Relaxed crystal structures

AgBO2 (P21/c), relaxed in r2SCAN+rVV10:
{"group": "P2_1/c", "cell": {"a": 6.862, "b": 4.364, "c": 6.247, "beta": 106.57}, "sites": [["Ag", "4e", 0.39, 0.1901, 0.1161], ["B", "4e", 0.1019, 0.7931, 0.2906], ["O", "4e", 0.0706, 0.4761, 0.2772], ["O", "4e", 0.2918, 0.8966, 0.37]]}

LiAgB2O4 (P-1), relaxed in r2SCAN+rVV10:
{"group": "P-1", "cell": {"a": 6.417, "b": 4.321, "c": 6.302, "alpha": 92.8, "beta": 73.44, "gamma": 97.07}, "sites": [["Ag", "2i", 1.107, 0.22, 0.1113], ["Li", "2i", 0.8665, 0.7535, 0.4387], ["B", "2i", 0.5987, 0.3445, 0.2425], ["B", "2i", 0.3769, 0.8111, 0.2929], ["O", "2i", 0.5665, 0.0193, 0.2384], ["O", "2i", 0.4074, 0.4936, 0.2912], ["O", "2i", 0.7994, 0.4915, 0.2082], ["O", "2i", 0.1734, 0.8862, 0.3506]]}

AgBeBO3 (P21), relaxed in r2SCAN+rVV10:
{"group": "P2_1", "cell": {"a": 8.949, "b": 4.516, "c": 3.151, "beta": 103.06}, "sites": [["Ag", "2a", 0.4367, 0.995, 0.2138], ["Be", "2a", 0.0739, -0.0048, 0.1063], ["B", "2a", 0.2085, 0.4913, 0.3885], ["O", "2a", 0.0715, 0.6519, 0.1781], ["O", "2a", 0.2041, 0.1931, 0.3147], ["O", "2a", 0.3212, 0.6339, 0.6567]]}

AgBeBO3 (P1), relaxed in r2SCAN+rVV10:
{"group": "P1", "cell": {"a": 9.456, "b": 4.553, "c": 2.978, "alpha": 103.95, "beta": 110.57, "gamma": 84.63}, "sites": [["Ag", "1a", 0.4367, 0.05, 0.2138], ["Ag", "1a", 0.5914, 0.4938, 1.001], ["Be", "1a", 0.0915, 0.0348, 0.2157], ["Be", "1a", 0.9333, 0.5359, 1.0196], ["B", "1a", 0.2347, 0.5339, 0.427], ["B", "1a", 0.8221, 0.9747, 0.5507], ["O", "1a", 0.0998, 0.701, 0.2623], ["O", "1a", 0.9412, 0.1667, 0.8906], ["O", "1a", 0.2193, 0.252, 0.4929], ["O", "1a", 0.8574, 0.6606, 0.4957], ["O", "1a", 0.3695, 0.6476, 0.506], ["O", "1a", 0.6941, 0.0666, 0.2579]]}

LiAgB2O4 (P21), relaxed in r2SCAN+rVV10:
{"group": "P2_1", "cell": {"a": 11.776, "b": 4.342, "c": 3.164, "beta": 95.18}, "sites": [["Ag", "2a", 0.444, 0.862, 0.2498], ["Li", "2a", 0.0294, 0.4061, 0.2552], ["B", "2a", 0.1693, 0.8721, 0.3798], ["B", "2a", 0.2783, 0.3704, 0.552], ["O", "2a", 0.0646, -0.0268, 0.2689], ["O", "2a", 0.1854, 0.5516, 0.4052], ["O", "2a", 0.2661, 0.0524, 0.4764], ["O", "2a", 0.3722, 0.4753, 0.7683]]}

LiAgB2O4 (P1), relaxed in r2SCAN+rVV10:
{"group": "P1", "cell": {"a": 11.736, "b": 4.36, "c": 3.202, "alpha": 90.99, "beta": 97.74, "gamma": 92.62}, "sites": [["Ag", "1a", 0.444, 0.88, 0.2498], ["Ag", "1a", 0.5558, 0.3293, 0.8224], ["Li", "1a", 0.0266, 0.3787, 0.1872], ["Li", "1a", 0.9674, 0.8708, 0.6682], ["B", "1a", 0.1674, 0.8655, 0.3264], ["B", "1a", 0.8277, 0.3201, 0.5129], ["B", "1a", 0.2793, 0.3798, 0.4972], ["B", "1a", 0.7191, 0.8025, 0.311], ["O", "1a", 0.0612, 0.9504, 0.2082], ["O", "1a", 0.9332, 0.4333, 0.6506], ["O", "1a", 0.1849, 0.5483, 0.3462], ["O", "1a", 0.81, -0.0012, 0.4873], ["O", "1a", 0.2648, 0.0602, 0.4364], ["O", "1a", 0.7318, 0.4878, 0.3861], ["O", "1a", 0.3783, 0.502, 0.6938], ["O", "1a", 0.626, 0.875, 0.0521]]}

LiAgB2O4 (P-1), relaxed in r2SCAN+rVV10:
{"group": "P-1", "cell": {"a": 11.772, "b": 4.344, "c": 3.182, "alpha": 86.89, "beta": 96.94, "gamma": 95.4}, "sites": [["Ag", "2i", 0.4395, 0.7769, 0.2356], ["Li", "2i", 0.03, 0.2267, 0.2536], ["B", "2i", 0.1708, 0.7123, 0.3997], ["B", "2i", 0.2824, 0.2335, 0.5737], ["O", "2i", 0.0652, 0.7906, 0.2809], ["O", "2i", 0.1883, 0.3962, 0.4205], ["O", "2i", 0.2681, 0.9136, 0.5071], ["O", "2i", 0.3792, 0.354, 0.783]]}

LiAgB2O4 (I-4), relaxed in r2SCAN+rVV10:
{"group": "I-4", "cell": {"a": 4.496, "c": 6.681}, "sites": [["B", "2a", 0, 0, 0], ["B", "2c", 0, 0.5, 0.25], ["Li", "2b", 0, 0, 0.5], ["Ag", "2d", 0, 0.5, 0.75], ["O", "8g", 0.1154, 0.2573, 0.1201]]}

LiAgB2O4 (P21), relaxed in r2SCAN+rVV10:
{"group": "P2_1", "cell": {"a": 5.946, "b": 4.408, "c": 7.403, "beta": 112.2}, "sites": [["Ag", "2a", 0.5231, 0.25, 0.6197], ["Li", "2a", 0.4365, 0.2097, 0.0829], ["B", "2a", 0.1172, 0.6785, 0.0152], ["B", "2a", 0.1208, 0.8245, 0.5487], ["O", "2a", 0.0864, 0.3597, 0.0138], ["O", "2a", 0.3386, 0.7825, 0.0447], ["O", "2a", 0.0794, 0.1376, 0.5253], ["O", "2a", 0.3513, 0.7353, 0.6411]]}
